Relaxed structures: Imma MgB7(011) on Cmc21 Zn2PN3(100)

2 cells of MgB7(011) on 3 of Zn2PN3(100), with [11-1] along [01-1]; the film is strained by +2.1% and +0.1% in the plane and −0.4% along its normal. The learned potential PET-MAD placed the film on the substrate, for up to three pairs of terminations. DFT then relaxed up to 6 Å on each side of the interface, with the rest of the substrate held and the rest of the film rigid, and the same atoms of each slab alone.

The interface (168 B, 24 Mg, 72 N, 24 P and 48 Zn atoms), relaxed in r2SCAN+rVV10:
336
Lattice="4.9199 5.4378 0 -9.8398 5.4378 0 0 0 50.4" pbc="T T F"
N -2.932 1.644 7.194
N -5.393 3.795 7.195
N -0.473 3.795 7.195
N -7.852 7.082 7.194
N -2.932 7.082 7.194
N -5.393 9.233 7.195
Zn 0.092 1.952 7.281
Zn -2.366 3.486 7.283
Zn 2.554 3.486 7.283
Zn -4.828 7.389 7.281
Zn 0.092 7.389 7.281
Zn -2.366 8.924 7.283
P -4.986 4.558 8.546
P -0.066 4.558 8.546
P -7.446 6.32 8.545
P -2.526 6.32 8.545
P 2.394 6.32 8.545
P -4.986 9.996 8.546
N -0.81 0.652 8.564
N -8.19 4.788 8.565
N -3.27 4.788 8.565
N 1.65 4.788 8.565
N -5.73 6.09 8.564
N -0.81 6.09 8.564
N -2.923 1.648 9.923
N -5.383 3.79 9.922
N -0.463 3.79 9.922
N -7.843 7.086 9.923
N -2.923 7.086 9.923
N -5.383 9.228 9.922
Zn 0.005 1.855 10.146
Zn -2.455 3.583 10.146
Zn 2.465 3.583 10.146
Zn -4.915 7.293 10.146
Zn 0.005 7.293 10.146
Zn -2.455 9.021 10.146
Zn -4.925 4.571 11.696
Zn -0.005 4.571 11.696
Zn -7.383 6.304 11.696
Zn -2.463 6.304 11.696
Zn 2.457 6.304 11.696
Zn -4.925 10.009 11.696
N -0.47 1.066 11.9
N -7.85 4.371 11.9
N -2.93 4.371 11.9
N 1.99 4.371 11.9
N -5.39 6.504 11.9
N -0.47 6.504 11.9
P -0.062 1.851 13.244
N -3.281 2.075 13.244
N 1.639 2.075 13.244
N -5.741 3.363 13.244
N -0.821 3.363 13.244
P -2.522 3.587 13.244
P 2.398 3.587 13.244
P -4.982 7.289 13.244
P -0.062 7.289 13.244
N -3.281 7.513 13.244
N -5.741 8.8 13.244
P -2.522 9.025 13.244
N -0.47 1.066 14.588
N -7.85 4.371 14.588
N -2.93 4.371 14.588
N 1.99 4.371 14.588
N -5.39 6.504 14.588
N -0.47 6.504 14.588
Zn -4.92 4.572 14.778
Zn 0 4.572 14.778
Zn -7.38 6.303 14.778
Zn -2.46 6.303 14.778
Zn 2.46 6.303 14.778
Zn -4.92 10.01 14.778
Zn 0 1.853 16.364
Zn -2.46 3.584 16.364
Zn 2.46 3.584 16.364
Zn -4.92 7.291 16.364
Zn 0 7.291 16.364
Zn -2.46 9.022 16.364
N -2.93 1.653 16.554
N -5.39 3.785 16.554
N -0.47 3.785 16.554
N -7.85 7.09 16.554
N -2.93 7.09 16.554
N -5.39 9.223 16.554
N -0.821 0.644 17.898
P -4.982 4.57 17.898
P -0.062 4.57 17.898
N -8.201 4.794 17.898
N -3.281 4.794 17.898
N 1.639 4.794 17.898
N -5.741 6.082 17.898
N -0.821 6.082 17.898
P -7.442 6.306 17.898
P -2.522 6.306 17.898
P 2.398 6.306 17.898
P -4.982 10.008 17.898
N -5.398 3.763 19.227
N -0.46 3.772 19.246
N -7.876 7.099 19.238
N -2.915 7.109 19.233
N -2.931 1.642 19.255
N -5.396 9.247 19.258
Zn -2.448 3.568 19.404
Zn -4.906 7.327 19.364
Zn -2.471 9.048 19.447
Zn -0.018 1.825 19.492
Zn 2.456 3.589 19.465
Zn -0.006 7.277 19.458
Zn 0.022 4.548 21.021
Zn -4.889 4.59 20.955
Zn -7.4 6.319 21.008
Zn -2.418 6.282 20.967
Zn 2.45 6.302 21.036
N -5.408 6.495 21.063
Zn -4.964 10.002 21.099
N -7.893 4.418 21.221
N -2.904 4.369 21.151
N -0.501 1.052 21.34
N 1.985 4.378 21.268
N -0.438 6.458 21.275
N -5.74 3.371 22.403
P -4.987 7.274 22.4
N -3.262 7.482 22.399
N -3.242 2.113 22.54
P -2.491 3.634 22.525
P -0.024 7.348 22.55
N -5.773 8.75 22.515
P -2.518 8.983 22.488
P -0.065 1.905 22.634
N 1.62 2.05 22.574
N -0.792 3.411 22.561
P 2.41 3.546 22.586
N -5.282 6.474 23.733
N -2.869 4.428 23.842
N -2.889 9.618 23.943
N 1.939 4.341 23.965
Zn -4.911 4.557 23.961
Zn -2.587 6.379 24.023
N -0.308 6.685 24.019
N -0.581 1.204 24.084
Zn -7.197 6.213 24.058
Zn 2.337 6.277 24.071
Zn -0.126 4.666 24.153
Zn -4.534 10.508 24.719
Mg -4.867 7.955 25.176
B 2.276 3.866 25.422
B 0.097 7.476 25.441
B -0.626 1.878 25.509
B -2.406 9.043 25.496
B -5.492 3.728 25.688
B -7.119 7.675 25.696
Mg -2.903 3.733 25.797
B -0.274 3.407 25.878
B -1.416 6.317 25.88
B -2.833 7.215 25.935
B -8.129 6.402 25.971
B 1.147 2.507 26.481
B -8.213 4.792 26.515
B -0.659 4.899 26.474
B -1.256 7.889 26.533
B 1.41 6.788 26.601
B 2.237 5.119 26.652
B -1.714 1.184 26.824
B -5.221 5.09 26.759
B -6.02 6.803 26.811
B -4.174 6.597 26.986
B 0.673 5.471 27.503
B -6.772 5.462 27.575
B -2.676 2.335 27.885
B 3.488 5.126 27.894
B -3.966 5.126 27.978
B -5.154 7.806 27.981
B -4.954 9.534 27.959
B -2.62 4.039 28.119
Mg -9.082 6.128 28.089
Mg -1.653 6.096 28.149
Mg -2.893 8.748 28.054
Mg -0.378 3.456 28.187
B 1.677 2.691 28.297
B 1.89 4.414 28.328
B 0.646 7.087 28.311
B -0.785 8.106 28.294
B -5.544 4.392 28.406
B -6.745 7.093 28.419
B -1.416 1.325 28.694
B -3.905 6.74 28.779
B 0.908 5.6 29.331
B -6.497 5.594 29.416
B -2.973 1.648 29.552
B -4.697 5.378 29.647
B 2.728 5.386 29.563
B -5.453 7.074 29.644
B -0.027 1.942 29.688
B -1.936 4.348 29.705
B -2.486 7.368 29.698
B -4.397 9.781 29.664
B -7.782 5.039 30.42
B -0.402 5.039 30.42
B -0.795 3.255 30.541
B -9.371 5.931 30.544
B -1.991 5.931 30.544
B -3.255 8.692 30.541
Mg 1.945 2.833 30.622
Mg -0.515 8.271 30.622
B -2.628 3.028 30.692
B -3.389 4.718 30.696
B 3.991 4.718 30.696
B -5.088 8.466 30.692
B -0.163 4.121 31.96
B -8.309 5.814 31.962
B -0.929 5.814 31.962
Mg -5.526 6.056 32.026
Mg 1.854 6.056 32.026
B -2.623 9.559 31.96
B -1.564 2.913 32.11
B -2.757 5.586 32.114
B 4.623 5.586 32.114
B -4.024 8.351 32.11
B -3.151 3.803 32.234
B -5.611 9.241 32.234
B -1.098 1.466 32.956
B -1.593 4.5 32.98
B -3.558 6.904 32.956
B -4.053 9.938 32.98
B 1.116 3.454 33.056
B -7.957 7.192 33.056
B -0.577 7.192 33.056
B -1.344 8.892 33.056
B -4.455 3.235 33.281
B 2.925 3.235 33.281
B 0.33 2.084 33.917
B -2.13 7.521 33.917
B -5.409 4.421 34.287
B 1.971 4.421 34.287
B -5.22 6.158 34.332
B 2.16 6.158 34.332
B -6.673 7.175 34.292
B 0.707 7.175 34.292
Mg -1.92 2.725 34.508
Mg -3.154 5.442 34.506
Mg 4.226 5.442 34.506
Mg -4.38 8.163 34.508
B 0.367 3.714 34.727
B -8.465 4.729 34.681
B -1.085 4.729 34.681
B -8.278 6.468 34.73
B -0.898 6.468 34.73
B -2.093 9.152 34.727
B -4.176 3.362 35.1
B -6.636 8.8 35.1
B 0.609 2.218 35.735
B -1.851 7.656 35.735
B -5.73 3.698 35.96
B 1.65 3.698 35.96
B -4.71 6.389 36.036
B 2.67 6.389 36.036
B -7.421 7.434 35.964
B -0.041 7.434 35.964
B -2.751 3.982 36.058
B -5.211 9.419 36.058
B -0.692 1.648 36.783
B -3.152 7.086 36.783
B -2.281 2.54 36.907
B -3.545 5.301 36.903
B 3.834 5.301 36.903
B -4.741 7.978 36.907
Mg -8.185 4.88 36.985
Mg -0.805 4.88 36.985
B -5.378 5.075 37.054
B 2.002 5.075 37.054
B -6.139 6.765 37.059
B 1.241 6.765 37.059
B -0.453 0.73 38.322
B -1.219 2.423 38.324
B -2.913 6.168 38.322
B -3.679 7.861 38.324
Mg 1.564 2.665 38.388
Mg -0.896 8.103 38.388
B -3.047 2.195 38.476
B -4.314 4.96 38.473
B 3.065 4.96 38.473
B -5.507 7.633 38.476
B -5.901 5.85 38.596
B 1.479 5.85 38.596
B -1.894 1.104 39.324
B -4.354 6.542 39.324
B -3.877 3.49 39.361
B -0.85 3.824 39.396
B -8.987 5.507 39.393
B -1.607 5.507 39.393
B -6.337 8.928 39.361
B -3.31 9.262 39.396
B -7.174 5.302 39.655
B 0.206 5.302 39.655
B -2.411 4.138 40.258
B -4.871 9.576 40.258
B 1.922 2.796 40.611
B -8.132 6.486 40.649
B -0.752 6.486 40.649
B -0.538 8.234 40.611
B 0.456 3.803 40.654
B -2.004 9.24 40.654
B -1.219 1.402 40.894
B -3.679 6.84 40.894
B 0.12 0.32 41.048
Mg -3.367 2.054 40.969
Mg -4.632 4.828 40.963
Mg 2.747 4.828 40.963
B -2.34 5.758 41.048
Mg -5.827 7.492 40.969
B -1.148 3.109 41.054
B -3.608 8.547 41.054
B -6.942 5.41 41.489
B 0.438 5.41 41.489
B -2.147 4.251 42.102
B -4.607 9.689 42.102
B -0.341 4.055 42.324
B -8.473 5.723 42.321
B -1.093 5.723 42.321
B -2.801 9.493 42.324
B -5.014 3.001 42.373
B 2.365 3.001 42.373
B -5.64 5.981 42.767
B 1.74 5.981 42.767
B -3.526 3.657 43.013
B -5.986 9.095 43.013
Mg -0.756 1.526 43.124
Mg -3.216 6.964 43.124
B 0.927 3.289 43.277
B -5.011 4.5 43.254
B 2.369 4.5 43.254
B -8.205 7.176 43.291
B -0.825 7.176 43.291
B -6.38 7.417 43.255
B 1 7.416 43.255
B -1.533 8.727 43.277

The strained slab of Imma MgB7(011) alone (168 B and 24 Mg atoms), relaxed in r2SCAN+rVV10:
192
Lattice="4.9199 5.4378 0 -9.8398 5.4378 0 0 0 30.72" pbc="T T F"
B 0.013 3.397 6.543
B -5.579 3.7 6.526
B 1.801 3.701 6.527
B -2.447 8.834 6.543
Mg -3.208 4.346 6.611
B -8.975 6.154 6.634
B -1.594 6.155 6.634
B -7.15 7.744 6.649
B 0.229 7.743 6.649
Mg -5.669 9.787 6.61
B -0.47 1.663 6.774
B -2.93 7.101 6.774
B -8.156 4.797 7.153
B -0.776 4.797 7.153
B 1.107 2.309 7.331
B -1.353 7.747 7.333
B -6.063 6.777 7.538
B 1.317 6.777 7.539
B -5.345 5.106 7.564
B 2.035 5.106 7.564
B -1.826 1.138 7.796
B -4.285 6.575 7.796
B -6.859 5.412 8.367
B 0.521 5.412 8.367
B -2.815 2.293 8.801
Mg -0.596 3.273 8.835
B -4.084 5.067 8.832
B 3.296 5.067 8.831
B -5.274 7.73 8.801
Mg -3.056 8.711 8.835
B -2.713 4 8.911
B -5.173 9.438 8.911
Mg -9.127 5.991 8.972
Mg -1.749 5.991 8.971
B 1.521 2.607 9.21
B -5.678 4.339 9.226
B 1.702 4.339 9.225
B -6.882 7.024 9.201
B 0.498 7.024 9.201
B -0.94 8.045 9.21
B -1.567 1.238 9.621
B -4.027 6.676 9.621
B -6.633 5.527 10.223
B 0.747 5.527 10.223
B -0.131 1.889 10.515
B -2.07 4.28 10.538
B -4.826 5.309 10.476
B 2.554 5.309 10.476
B -5.582 7.007 10.464
B 1.798 7.007 10.464
B -2.591 7.327 10.516
B -4.53 9.718 10.538
B -7.911 4.974 11.273
B -0.531 4.974 11.273
B 0.339 0.428 11.396
B -0.925 3.19 11.393
B -2.121 5.866 11.396
B -3.385 8.628 11.393
Mg 1.816 2.769 11.475
B -2.757 2.964 11.544
B -3.519 4.653 11.549
B 3.861 4.653 11.549
Mg -0.644 8.207 11.475
B -5.217 8.402 11.544
B -0.292 4.056 12.812
B -8.438 5.75 12.814
B -1.058 5.75 12.814
B -2.752 9.494 12.812
Mg -5.655 5.992 12.878
Mg 1.725 5.992 12.878
B -1.694 2.849 12.962
B -2.886 5.521 12.966
B 4.494 5.521 12.966
B -4.154 8.287 12.962
B -3.281 3.739 13.086
B -5.741 9.176 13.086
B -1.227 1.402 13.809
B -1.723 4.435 13.832
B -3.687 6.84 13.809
B -4.183 9.873 13.832
B 0.986 3.39 13.908
B -8.087 7.127 13.908
B -0.707 7.127 13.908
B -1.474 8.828 13.908
B -4.585 3.17 14.133
B 2.795 3.17 14.133
B 0.201 2.019 14.77
B -2.259 7.457 14.77
B -5.539 4.356 15.139
B 1.841 4.356 15.139
B -6.803 7.11 15.145
B 0.577 7.11 15.145
B -5.35 6.094 15.184
B 2.03 6.094 15.184
Mg -2.05 2.66 15.36
Mg -3.283 5.378 15.358
Mg 4.096 5.378 15.358
Mg -4.51 8.098 15.36
B -1.215 4.664 15.533
B -3.675 10.102 15.533
B 0.238 3.649 15.579
B -8.407 6.403 15.582
B -1.027 6.403 15.582
B -2.222 9.087 15.579
B -4.305 3.298 15.952
B -6.765 8.735 15.952
B 0.48 2.154 16.587
B -1.98 7.592 16.587
B -5.86 3.634 16.812
B 1.52 3.634 16.812
B -7.551 7.369 16.816
B -0.171 7.369 16.816
B -2.88 3.917 16.911
B -4.839 6.324 16.888
B 2.54 6.324 16.888
B -5.34 9.355 16.911
B -0.822 1.583 17.635
B -3.282 7.021 17.635
B -2.411 2.475 17.759
Mg -8.314 4.816 17.837
Mg -0.934 4.816 17.837
B -3.675 5.237 17.755
B 3.705 5.237 17.755
B -4.871 7.913 17.759
B -5.507 5.011 17.907
B 1.873 5.011 17.907
B -6.269 6.7 17.911
B 1.111 6.7 17.911
B -0.582 0.665 19.174
B -1.349 2.359 19.176
Mg 1.434 2.601 19.24
B -3.042 6.103 19.174
B -3.808 7.797 19.176
Mg -1.025 8.039 19.24
B -3.176 2.13 19.328
B -4.444 4.896 19.325
B 2.936 4.896 19.325
B -5.636 7.568 19.328
B -6.031 5.785 19.448
B 1.349 5.785 19.448
B -4.007 3.425 20.213
B -0.98 3.759 20.248
B -9.117 5.442 20.245
B -1.737 5.442 20.245
B -4.483 6.477 20.176
B 2.897 6.477 20.176
B -6.467 8.863 20.213
B -3.44 9.197 20.248
B -7.304 5.237 20.507
B 0.076 5.237 20.507
B -2.54 4.074 21.11
B -5 9.512 21.11
B 1.792 2.731 21.463
B 0.327 3.738 21.506
B -8.262 6.421 21.501
B -0.882 6.421 21.501
B -0.668 8.169 21.463
B -2.133 9.176 21.506
B -1.349 1.337 21.746
B -3.809 6.775 21.746
Mg -3.497 1.99 21.821
Mg -4.762 4.764 21.815
Mg 2.618 4.764 21.815
Mg -5.957 7.427 21.821
B -0.01 0.255 21.9
B -1.278 3.045 21.906
B -2.47 5.693 21.9
B -3.737 8.483 21.906
B -7.071 5.345 22.341
B 0.309 5.345 22.341
B -2.277 4.187 22.955
B -4.737 9.624 22.955
B -5.144 2.937 23.225
B 2.236 2.936 23.225
B -0.471 3.99 23.176
B -8.602 5.659 23.173
B -1.222 5.659 23.173
B -2.93 9.428 23.176
B -5.769 5.917 23.619
B 1.611 5.917 23.619
B -3.655 3.593 23.865
B -6.115 9.031 23.865
Mg -0.886 1.462 23.976
Mg -3.346 6.9 23.976
B 1.505 1.673 24.143
B 0.797 3.225 24.129
B -5.14 4.435 24.106
B 2.24 4.435 24.106
B -0.955 7.111 24.143
B -6.51 7.352 24.107
B 0.87 7.352 24.107
B -1.663 8.663 24.129
